Relaxed structures: Fm-3m Th(111) on Pnma PtGe(001)

10 cells of Th(111) on 5 of PtGe(001), with [21-3] along [120]; the film is strained by +0.1% and −2.2% in the plane and +0.8% along its normal. The learned potential PET-MAD placed the film on the substrate, for up to three pairs of terminations. DFT then relaxed up to 6 Å on each side of the interface, with the rest of the substrate held and the rest of the film rigid, and the same atoms of each slab alone.

The interface (Ge40Pt40Th40), relaxed in r2SCAN+rVV10:
120
Lattice="-7.4256 5.7568 0 -3.7128 -11.5136 0 0 0 35.84" pbc="T T F"
Ge -6.497 -7.48 7.121
Ge -2.784 -7.48 7.121
Ge -6.497 -1.723 7.121
Ge -2.784 -1.723 7.121
Ge -6.497 4.033 7.121
Pt -8.357 -5.816 7.861
Pt -4.644 -5.816 7.861
Pt -8.357 -0.06 7.861
Pt -4.644 -0.059 7.861
Pt -0.931 -0.059 7.861
Pt -4.647 -8.634 8.373
Pt -8.36 -2.877 8.373
Pt -4.647 -2.877 8.373
Pt -0.934 -2.877 8.373
Pt -4.647 2.88 8.373
Ge -10.211 -4.601 8.969
Ge -6.498 -4.601 8.969
Ge -2.785 -4.601 8.969
Ge -6.498 1.155 8.969
Ge -2.785 1.155 8.969
Ge -8.354 -6.86 10.132
Ge -4.641 -6.86 10.132
Ge -8.354 -1.103 10.132
Ge -4.641 -1.103 10.132
Ge -0.929 -1.103 10.132
Pt -6.501 -8.611 10.773
Pt -2.788 -8.611 10.773
Pt -6.501 -2.855 10.773
Pt -2.788 -2.855 10.773
Pt -6.501 2.902 10.773
Pt -10.211 -5.73 11.429
Pt -6.498 -5.73 11.429
Pt -2.785 -5.73 11.429
Pt -6.498 0.027 11.429
Pt -2.785 0.027 11.429
Ge -4.641 -9.705 12.077
Ge -8.354 -3.948 12.077
Ge -4.641 -3.948 12.077
Ge -8.354 1.809 12.077
Ge -4.641 1.809 12.077
Ge -6.504 -7.514 13.159
Ge -2.785 -7.513 13.162
Ge -6.492 -1.759 13.159
Ge -2.785 -1.761 13.156
Ge -6.499 4 13.157
Pt -8.368 -5.716 13.809
Pt -4.662 -5.724 13.806
Pt -8.359 0.023 13.805
Pt -4.643 0.029 13.806
Pt -0.943 0.044 13.8
Pt -4.643 -8.601 14.487
Pt -8.347 -2.862 14.484
Pt -4.64 -2.873 14.478
Pt -0.925 -2.867 14.468
Pt -4.648 2.91 14.481
Ge -10.219 -4.601 15.153
Ge -6.504 -4.623 15.172
Ge -2.784 -4.646 15.156
Ge -6.496 1.123 15.161
Ge -2.798 1.15 15.163
Ge -8.354 -6.831 16.212
Ge -4.641 -6.839 16.219
Ge -8.326 -1.113 16.217
Ge -4.632 -1.116 16.201
Ge -0.944 -1.06 16.155
Pt -2.778 -8.578 16.929
Pt -6.496 -8.549 16.904
Pt -6.475 -2.835 16.945
Pt -2.746 -2.816 16.87
Pt -6.505 2.96 16.877
Pt -10.228 -5.73 17.533
Pt -2.762 -5.776 17.559
Pt -6.499 -5.721 17.577
Pt -6.452 -0.009 17.564
Pt -2.812 0.012 17.575
Ge -8.318 1.632 18.142
Ge -4.681 -9.817 18.18
Ge -8.385 -4.085 18.208
Ge -4.569 -4.097 18.157
Ge -4.656 1.718 18.151
Th -0.903 -1.379 19.384
Th -8.35 -7.056 19.594
Th -4.686 -7.081 19.585
Th -4.583 -1.403 19.567
Th -8.331 -1.339 19.563
Th -2.68 -4.299 20.521
Th -10.324 -4.22 20.533
Th -6.433 -4.104 20.462
Th -6.45 1.507 20.521
Th -2.885 1.604 20.556
Th -2.906 -7.043 22.981
Th -1.147 -1.224 22.954
Th -6.303 -6.023 23.089
Th -7.065 -2.287 23.143
Th -4.419 -0.118 23.197
Th -5.157 3.182 23.183
Th -5.446 -9.251 23.437
Th -3.807 -3.589 23.358
Th -7.871 1.092 23.433
Th -9.487 -4.831 23.466
Th -3.53 -8.978 26.157
Th -6.871 -7.827 26.157
Th -4.272 -5.524 26.157
Th -7.614 -4.373 26.157
Th -1.674 -3.221 26.157
Th -5.015 -2.07 26.157
Th -8.357 -0.919 26.157
Th -2.416 0.233 26.157
Th -5.758 1.384 26.157
Th -6.5 4.838 26.157
Th -4.03 -10.941 28.91
Th -4.772 -7.487 28.91
Th -8.114 -6.336 28.91
Th -2.173 -5.184 28.91
Th -5.515 -4.033 28.91
Th -8.856 -2.882 28.91
Th -2.916 -1.73 28.91
Th -6.257 -0.579 28.91
Th -3.658 1.724 28.91
Th -7 2.875 28.91

The strained slab of Fm-3m Th(111) alone (Th40), relaxed in r2SCAN+rVV10:
40
Lattice="-7.4256 5.7568 0 -3.7128 -11.5136 0 0 0 21.6" pbc="T T F"
Th -3.91 -10.771 6.555
Th -4.653 -7.316 6.554
Th -7.993 -6.166 6.555
Th -2.054 -5.015 6.554
Th -5.394 -3.863 6.554
Th -8.737 -2.712 6.556
Th -2.796 -1.561 6.555
Th -6.137 -0.409 6.556
Th -3.538 1.893 6.555
Th -6.88 3.046 6.555
Th -5.272 -9.256 9.393
Th -2.673 -6.953 9.393
Th -6.014 -5.801 9.393
Th -9.356 -4.651 9.393
Th -3.416 -3.499 9.393
Th -6.757 -2.347 9.393
Th -0.817 -1.196 9.393
Th -4.158 -0.045 9.393
Th -7.5 1.107 9.393
Th -4.9 3.409 9.393
Th -3.273 -8.897 12.241
Th -6.614 -7.745 12.241
Th -9.956 -6.594 12.241
Th -4.015 -5.442 12.241
Th -7.357 -4.291 12.241
Th -1.416 -3.14 12.241
Th -4.758 -1.988 12.241
Th -8.099 -0.837 12.241
Th -2.159 0.314 12.241
Th -5.5 1.466 12.241
Th -3.772 -10.859 14.995
Th -4.515 -7.405 14.995
Th -7.857 -6.254 14.995
Th -1.916 -5.103 14.995
Th -5.258 -3.951 14.995
Th -8.599 -2.8 14.995
Th -2.659 -1.648 14.995
Th -6 -0.497 14.995
Th -3.401 1.806 14.995
Th -6.743 2.957 14.995
